Relaxed structures from a DFT study of interstitial Mo at the 90° Shockley partial in Si (Fd-3m)

They can include metastable forms and reference structures, such as a clean host or a free molecule. Learned potentials proposed many of the starting structures, and made any amorphous part.

The defect in the dipole's cell (MoSi576), relaxed in r2SCAN:
577
Lattice="18.8602 -18.9094 0.0129 21.0645 18.9094 -0.0214 0 0 15.3992" pbc="T T T"
Si 19.641 -16.149 0.018
Si 21.829 -15.348 0.019
Si 15.072 -12.996 0.014
Si 21.738 -12.991 0.014
Si 17.293 -12.202 0.017
Si 23.923 -12.161 0.013
Si 10.55 -9.865 0.016
Si 17.262 -9.837 0.013
Si 23.9 -9.819 0.01
Si 19.487 -9.052 0.013
Si 19.515 -6.692 0.013
Si 26.123 -6.699 0.013
Si 8.261 -5.884 0.009
Si 15.07 -5.896 0.006
Si 21.741 -5.901 0.013
Si 28.329 -5.918 0.039
Si 28.381 -3.581 0.029
Si 15.169 -3.529 0.004
Si 21.854 -3.542 0.008
Si 3.682 -2.757 0.02
Si 17.443 -2.756 0.005
Si 24.09 -2.753 -0.002
Si 17.738 -0.406 0.014
Si 1.083 0.397 0.029
Si 19.976 0.399 -0.005
Si 20.259 2.748 0.006
Si 34.016 2.707 0.012
Si 7.339 2.79 0.002
Si 13.744 2.895 0.018
Si 29.331 3.431 0.045
Si 22.509 3.544 0.006
Si 36.225 3.549 0.004
Si 15.954 3.603 0.009
Si 29.362 5.829 0.02
Si 16.017 5.937 0.011
Si 22.617 5.903 0.004
Si 31.61 6.642 -0.002
Si 18.226 6.711 0.003
Si 24.862 6.679 0.006
Si 24.893 9.046 0.003
Si 11.638 9.061 -0.011
Si 18.248 9.058 0.004
Si 13.849 9.806 0.024
Si 20.457 9.849 -0.002
Si 27.129 9.827 0.013
Si 20.426 12.205 -0.003
Si 27.105 12.203 0.001
Si 16.037 12.945 -0.013
Si 22.634 12.995 -0.005
Si 22.539 15.354 -0.007
Si 18.107 16.135 -0.012
Si 30.593 -2.866 0.131
Si 3.349 -0.398 0.081
Si 7.63 0.427 0.071
Si 13.852 12.139 0.102
Si 13.349 0.613 0.264
Si 31.134 -0.618 0.658
Si 11.135 0.616 1.255
Si 33.339 -0.606 1.657
Si 11.72 -3.424 1.806
Si 10.578 2.866 1.762
Si 16.325 -16.146 1.941
Si 18.525 -15.344 1.944
Si 18.423 -12.988 1.939
Si 25.024 -12.959 1.924
Si 13.897 -12.255 1.937
Si 20.63 -12.197 1.937
Si 13.893 -9.863 1.93
Si 20.598 -9.841 1.934
Si 27.186 -9.819 1.91
Si 16.132 -9.062 1.94
Si 29.402 -9.092 1.926
Si 9.432 -9.042 1.942
Si 22.806 -9.041 1.936
Si 29.393 -6.772 1.94
Si 16.165 -6.686 1.942
Si 22.829 -6.691 1.936
Si 9.436 -6.637 1.93
Si 18.411 -5.907 1.939
Si 25.043 -5.908 1.933
Si 11.687 -5.824 1.869
Si 25.139 -3.557 1.927
Si 4.836 -3.535 1.949
Si 18.518 -3.543 1.94
Si 33.747 -2.897 1.921
Si 20.77 -2.751 1.93
Si 14.058 -2.701 1.909
Si 21.041 -0.399 1.916
Si 27.606 -0.425 1.887
Si 23.31 0.393 1.868
Si 37.709 0.403 1.912
Si 23.619 2.742 1.92
Si 4.076 2.761 1.934
Si 16.967 2.755 1.939
Si 32.732 3.385 1.928
Si 19.193 3.547 1.934
Si 25.912 3.496 1.918
Si 6.227 3.608 1.905
Si 12.712 3.73 1.923
Si 32.721 5.8 1.92
Si 19.297 5.902 1.929
Si 25.987 5.871 1.922
Si 12.734 6.037 1.933
Si 14.951 6.734 1.937
Si 21.522 6.698 1.928
Si 8.342 6.768 1.864
Si 28.268 9.028 1.937
Si 14.957 9.06 1.948
Si 21.556 9.057 1.927
Si 17.154 9.848 1.929
Si 23.781 9.846 1.925
Si 17.124 12.192 1.929
Si 23.759 12.211 1.923
Si 19.315 12.99 1.923
Si 25.982 13.008 1.926
Si 19.214 15.34 1.913
Si 21.399 16.144 1.915
Si 21.081 18.502 1.925
Si 31.583 -6.005 2.031
Si 27.355 -2.782 1.954
Si 7.059 -2.706 1.956
Si 14.529 -0.372 2.01
Si 4.48 0.414 2
Si 16.747 0.401 1.962
Si 30.384 2.643 2.028
Si 28.25 6.629 1.959
Si 31.571 -3.682 2.075
Si 6.793 -0.339 2.107
Si 29.807 0.336 2.319
Si 11.234 -0.342 3.463
Si 34.25 0.335 3.675
Si 9.468 3.684 3.696
Si 26.089 -9.068 3.842
Si 12.776 -9.032 3.846
Si 12.792 -6.632 3.825
Si 24.074 -2.758 3.848
Si 10.66 -2.649 3.754
Si 24.292 -0.403 3.825
Si 36.564 -0.416 3.782
Si 1.104 0.405 3.844
Si 26.509 0.374 3.777
Si 33.985 2.702 3.826
Si 13.685 2.784 3.83
Si 22.523 3.542 3.846
Si 36.209 3.531 3.834
Si 22.629 5.905 3.848
Si 9.45 6.009 3.766
Si 24.875 6.686 3.844
Si 24.91 9.061 3.845
Si 20.42 12.195 3.846
Si 27.148 12.252 3.846
Si 22.625 12.986 3.845
Si 22.522 15.342 3.839
Si 18.109 16.146 3.835
Si 19.648 -16.146 3.868
Si 21.833 -15.342 3.87
Si 15.064 -13.012 3.857
Si 21.735 -12.991 3.863
Si 17.288 -12.214 3.861
Si 23.926 -12.193 3.858
Si 10.548 -9.872 3.862
Si 23.89 -9.85 3.857
Si 17.263 -9.849 3.859
Si 19.488 -9.06 3.859
Si 19.518 -6.7 3.859
Si 26.089 -6.741 3.854
Si 28.304 -6.038 3.862
Si 15.053 -5.87 3.864
Si 21.741 -5.904 3.859
Si 8.324 -5.804 3.864
Si 28.33 -3.731 3.857
Si 34.816 -3.608 3.875
Si 15.128 -3.493 3.87
Si 21.848 -3.549 3.852
Si 8.312 -3.389 3.854
Si 3.657 -2.766 3.864
Si 17.421 -2.743 3.867
Si 3.336 -0.406 3.869
Si 17.721 -0.394 3.923
Si 13.43 0.426 3.902
Si 19.992 0.397 3.874
Si 20.272 2.749 3.856
Si 26.984 2.701 3.876
Si 7.295 2.893 3.857
Si 15.902 3.554 3.859
Si 29.356 5.819 3.914
Si 15.993 5.906 3.862
Si 31.608 6.633 3.853
Si 18.209 6.688 3.853
Si 11.641 6.776 3.854
Si 18.238 9.038 3.85
Si 11.635 9.097 3.861
Si 13.855 9.814 3.877
Si 20.446 9.839 3.852
Si 27.151 9.859 3.854
Si 13.845 12.136 3.905
Si 16.021 12.959 3.86
Si 30.463 -2.866 4.014
Si 29.323 3.419 3.977
Si 7.704 0.603 4.123
Si 29.906 -0.617 4.529
Si 9.908 0.608 5.124
Si 27.692 -0.609 5.522
Si 10.445 2.852 5.629
Si 11.711 -3.435 5.739
Si 33.412 -0.43 5.711
Si 37.697 0.396 5.701
Si 8.357 6.749 5.716
Si 21.103 18.51 5.74
Si 16.3 -16.155 5.784
Si 18.508 -15.356 5.791
Si 18.413 -12.997 5.789
Si 25.023 -12.943 5.797
Si 13.94 -12.207 5.782
Si 20.622 -12.207 5.789
Si 20.588 -9.852 5.787
Si 13.915 -9.832 5.77
Si 27.193 -9.827 5.762
Si 22.796 -9.059 5.782
Si 29.397 -9.06 5.799
Si 9.43 -9.048 5.789
Si 16.15 -9.048 5.781
Si 16.179 -6.681 5.779
Si 22.815 -6.712 5.783
Si 29.389 -6.737 5.812
Si 9.435 -6.647 5.785
Si 31.591 -5.993 5.821
Si 18.423 -5.905 5.782
Si 25.026 -5.942 5.779
Si 11.681 -5.832 5.763
Si 4.821 -3.552 5.779
Si 25.087 -3.607 5.778
Si 18.532 -3.547 5.78
Si 27.295 -2.891 5.756
Si 20.782 -2.751 5.779
Si 33.705 -2.792 5.781
Si 7.029 -2.709 5.77
Si 14.018 -2.696 5.818
Si 21.063 -0.401 5.791
Si 4.319 0.408 5.821
Si 16.588 0.406 5.846
Si 23.301 0.404 5.773
Si 16.955 2.748 5.785
Si 4.08 2.773 5.783
Si 23.6 2.754 5.78
Si 19.189 3.54 5.777
Si 25.873 3.531 5.779
Si 32.857 3.506 5.784
Si 6.236 3.631 5.801
Si 12.658 3.587 5.756
Si 12.701 5.933 5.766
Si 19.295 5.899 5.778
Si 25.972 5.896 5.779
Si 32.784 5.879 5.773
Si 14.914 6.697 5.787
Si 21.523 6.689 5.774
Si 28.229 6.662 5.809
Si 14.936 9.038 5.801
Si 21.556 9.049 5.774
Si 28.259 9.048 5.786
Si 17.145 9.816 5.777
Si 23.781 9.835 5.772
Si 17.131 12.157 5.765
Si 23.753 12.199 5.768
Si 19.313 12.989 5.768
Si 25.974 12.993 5.77
Si 19.218 15.346 5.763
Si 21.406 16.147 5.764
Si 31.579 -3.674 5.886
Si 6.527 -0.374 5.883
Si 14.265 -0.334 5.947
Si 30.634 2.676 5.886
Si 31.227 0.367 6.178
Si 9.814 -0.373 7.309
Si 26.772 0.339 7.536
Si 10.409 -2.681 7.596
Si 24.451 -0.409 7.64
Si 34.519 0.372 7.597
Si 9.465 3.676 7.588
Si 9.442 5.999 7.643
Si 19.641 -16.149 7.717
Si 21.829 -15.347 7.719
Si 15.072 -12.996 7.713
Si 21.739 -12.99 7.714
Si 17.293 -12.202 7.716
Si 23.924 -12.16 7.713
Si 10.55 -9.866 7.716
Si 17.262 -9.836 7.712
Si 23.901 -9.818 7.71
Si 12.785 -9.053 7.697
Si 19.487 -9.052 7.712
Si 26.109 -9.035 7.689
Si 12.814 -6.667 7.675
Si 19.517 -6.691 7.712
Si 26.131 -6.696 7.702
Si 8.26 -5.884 7.709
Si 15.07 -5.896 7.706
Si 21.744 -5.901 7.708
Si 28.339 -5.911 7.729
Si 28.383 -3.575 7.711
Si 34.813 -3.631 7.68
Si 8.186 -3.51 7.698
Si 15.169 -3.53 7.704
Si 21.853 -3.542 7.708
Si 3.682 -2.757 7.718
Si 17.443 -2.756 7.705
Si 24.088 -2.752 7.702
Si 17.738 -0.407 7.713
Si 36.728 -0.408 7.66
Si 1.083 0.397 7.728
Si 19.976 0.398 7.695
Si 20.26 2.748 7.706
Si 27.023 2.697 7.665
Si 34.017 2.706 7.711
Si 7.34 2.791 7.701
Si 13.744 2.895 7.716
Si 29.334 3.429 7.744
Si 22.51 3.544 7.706
Si 36.226 3.549 7.702
Si 15.954 3.603 7.706
Si 29.363 5.827 7.721
Si 16.016 5.938 7.709
Si 22.618 5.903 7.704
Si 31.61 6.642 7.697
Si 11.645 6.746 7.687
Si 18.226 6.712 7.704
Si 24.862 6.679 7.706
Si 24.893 9.045 7.703
Si 11.634 9.071 7.702
Si 18.248 9.058 7.706
Si 13.844 9.82 7.733
Si 20.456 9.85 7.698
Si 27.129 9.827 7.713
Si 13.856 12.159 7.704
Si 20.425 12.205 7.695
Si 27.105 12.203 7.7
Si 16.048 12.948 7.685
Si 22.634 12.996 7.694
Si 22.539 15.354 7.69
Si 18.109 16.137 7.686
Si 30.596 -2.868 7.85
Si 3.349 -0.398 7.779
Si 7.63 0.428 7.771
Si 13.348 0.613 7.963
Si 31.138 -0.626 8.362
Si 11.135 0.616 8.954
Si 33.347 -0.615 9.353
Si 11.72 -3.424 9.505
Si 10.578 2.867 9.46
Si 16.325 -16.145 9.639
Si 18.525 -15.344 9.643
Si 18.423 -12.988 9.638
Si 25.024 -12.96 9.623
Si 13.898 -12.255 9.637
Si 20.63 -12.197 9.637
Si 13.894 -9.862 9.629
Si 20.598 -9.841 9.633
Si 27.189 -9.82 9.609
Si 16.133 -9.062 9.639
Si 29.404 -9.085 9.645
Si 9.431 -9.042 9.642
Si 22.806 -9.042 9.634
Si 29.385 -6.767 9.63
Si 16.167 -6.686 9.641
Si 22.832 -6.69 9.631
Si 9.436 -6.637 9.63
Si 18.414 -5.907 9.638
Si 25.047 -5.903 9.62
Si 11.687 -5.824 9.569
Si 25.15 -3.551 9.628
Si 4.835 -3.535 9.647
Si 18.52 -3.543 9.641
Si 33.765 -2.901 9.631
Si 20.771 -2.751 9.631
Si 27.365 -2.772 9.63
Si 14.057 -2.701 9.608
Si 21.045 -0.399 9.613
Si 27.612 -0.419 9.579
Si 23.315 0.391 9.562
Si 37.711 0.404 9.612
Si 23.62 2.74 9.618
Si 4.075 2.76 9.633
Si 16.967 2.755 9.636
Si 32.735 3.386 9.627
Si 19.193 3.547 9.633
Si 25.914 3.491 9.615
Si 6.226 3.608 9.605
Si 12.712 3.73 9.621
Si 32.722 5.801 9.619
Si 19.298 5.902 9.629
Si 25.989 5.868 9.62
Si 12.735 6.037 9.631
Si 14.951 6.735 9.633
Si 21.522 6.698 9.628
Si 8.343 6.767 9.563
Si 28.268 9.028 9.637
Si 14.956 9.062 9.649
Si 21.556 9.058 9.626
Si 17.153 9.849 9.631
Si 23.781 9.846 9.625
Si 17.123 12.193 9.633
Si 23.757 12.211 9.622
Si 19.315 12.989 9.622
Si 25.981 13.008 9.625
Si 19.217 15.339 9.611
Si 21.401 16.144 9.613
Si 21.082 18.502 9.624
Si 31.645 -6.067 9.662
Si 7.058 -2.706 9.655
Si 14.529 -0.372 9.709
Si 4.479 0.414 9.7
Si 16.747 0.401 9.661
Si 30.39 2.64 9.727
Si 28.251 6.628 9.659
Si 31.573 -3.621 9.812
Si 6.792 -0.34 9.806
Si 29.811 0.332 10.025
Si 11.234 -0.342 11.162
Si 34.252 0.332 11.372
Si 9.468 3.683 11.396
Si 26.081 -9.098 11.543
Si 12.776 -9.032 11.546
Si 12.793 -6.632 11.524
Si 28.286 -3.733 11.532
Si 24.08 -2.758 11.548
Si 10.66 -2.649 11.453
Si 24.29 -0.404 11.522
Si 36.568 -0.415 11.482
Si 1.103 0.403 11.545
Si 26.507 0.371 11.472
Si 33.986 2.701 11.524
Si 13.685 2.783 11.528
Si 22.523 3.541 11.544
Si 36.21 3.531 11.534
Si 22.629 5.905 11.547
Si 9.449 6.006 11.466
Si 24.876 6.684 11.543
Si 24.911 9.06 11.545
Si 20.418 12.195 11.547
Si 27.147 12.252 11.546
Si 22.624 12.985 11.545
Si 22.521 15.342 11.539
Si 18.122 16.15 11.535
Si 19.645 -16.148 11.568
Si 21.83 -15.346 11.57
Si 15.064 -13.012 11.557
Si 21.73 -12.997 11.562
Si 17.288 -12.214 11.561
Si 23.921 -12.203 11.558
Si 10.548 -9.871 11.562
Si 23.879 -9.863 11.556
Si 17.263 -9.849 11.559
Si 19.488 -9.06 11.558
Si 26.035 -6.774 11.56
Si 19.521 -6.7 11.557
Si 28.21 -6.057 11.572
Si 15.054 -5.869 11.564
Si 21.745 -5.904 11.556
Si 8.323 -5.804 11.563
Mo 30.511 -5.247 11.607
Si 34.835 -3.605 11.577
Si 15.128 -3.492 11.569
Si 21.853 -3.549 11.551
Si 8.311 -3.389 11.553
Si 3.657 -2.767 11.563
Si 17.422 -2.743 11.566
Si 3.335 -0.406 11.569
Si 17.723 -0.393 11.621
Si 13.43 0.426 11.601
Si 19.994 0.397 11.572
Si 20.272 2.749 11.554
Si 26.985 2.697 11.575
Si 7.294 2.892 11.557
Si 15.902 3.553 11.557
Si 29.357 5.818 11.613
Si 15.993 5.904 11.559
Si 31.608 6.634 11.552
Si 18.208 6.688 11.552
Si 11.642 6.769 11.553
Si 18.239 9.038 11.55
Si 11.639 9.086 11.561
Si 13.852 9.803 11.578
Si 20.447 9.839 11.551
Si 27.151 9.859 11.554
Si 13.875 12.116 11.618
Si 16.029 12.97 11.565
Si 30.474 -2.776 11.702
Si 29.325 3.417 11.675
Si 7.703 0.602 11.823
Si 29.858 -0.572 12.268
Si 9.907 0.607 12.824
Si 27.663 -0.598 13.244
Si 10.445 2.851 13.328
Si 11.71 -3.434 13.438
Si 33.416 -0.434 13.409
Si 37.698 0.396 13.403
Si 8.356 6.744 13.417
Si 21.103 18.509 13.442
Si 16.3 -16.155 13.485
Si 18.507 -15.357 13.491
Si 18.413 -12.998 13.489
Si 25.021 -12.947 13.497
Si 13.941 -12.206 13.482
Si 20.621 -12.208 13.489
Si 20.586 -9.852 13.487
Si 13.916 -9.83 13.47
Si 27.197 -9.833 13.464
Si 22.794 -9.06 13.482
Si 29.402 -9.07 13.487
Si 9.43 -9.048 13.488
Si 16.151 -9.047 13.481
Si 29.37 -6.758 13.541
Si 16.181 -6.68 13.478
Si 22.81 -6.713 13.487
Si 9.434 -6.647 13.485
Si 18.425 -5.905 13.481
Si 25.018 -5.937 13.495
Si 11.681 -5.832 13.463
Si 4.82 -3.552 13.479
Si 25.101 -3.603 13.475
Si 18.533 -3.546 13.479
Si 27.314 -2.893 13.463
Si 20.784 -2.751 13.478
Si 33.719 -2.792 13.468
Si 7.028 -2.709 13.47
Si 14.018 -2.695 13.518
Si 21.063 -0.401 13.49
Si 4.318 0.407 13.521
Si 16.588 0.407 13.545
Si 23.3 0.404 13.471
Si 16.954 2.749 13.484
Si 4.078 2.771 13.482
Si 23.599 2.754 13.48
Si 19.189 3.54 13.476
Si 25.873 3.528 13.479
Si 32.861 3.509 13.483
Si 6.235 3.628 13.501
Si 12.658 3.583 13.455
Si 12.703 5.928 13.464
Si 19.295 5.899 13.476
Si 25.973 5.894 13.478
Si 32.785 5.882 13.472
Si 14.917 6.69 13.486
Si 21.523 6.689 13.473
Si 28.229 6.662 13.507
Si 14.939 9.028 13.497
Si 21.556 9.049 13.473
Si 28.259 9.048 13.485
Si 17.144 9.816 13.474
Si 23.782 9.834 13.471
Si 17.129 12.158 13.469
Si 23.753 12.199 13.468
Si 19.312 12.987 13.471
Si 25.974 12.993 13.469
Si 19.221 15.345 13.466
Si 21.407 16.147 13.466
Si 31.629 -6.046 13.615
Si 31.605 -3.677 13.579
Si 6.527 -0.375 13.583
Si 14.265 -0.333 13.647
Si 30.637 2.682 13.588
Si 31.236 0.377 13.886
Si 9.814 -0.373 15.009
Si 10.409 -2.681 15.296
Si 24.44 -0.408 15.345
Si 26.754 0.343 15.253
Si 34.516 0.372 15.297
Si 9.464 3.674 15.289
Si 9.441 5.995 15.343
Si 12.785 -9.053 15.397
Si 26.108 -9.038 15.387
Si 12.814 -6.667 15.374
Si 34.81 -3.631 15.378
Si 8.186 -3.51 15.398
Si 36.725 -0.41 15.36
Si 27.019 2.7 15.369
Si 11.645 6.739 15.385
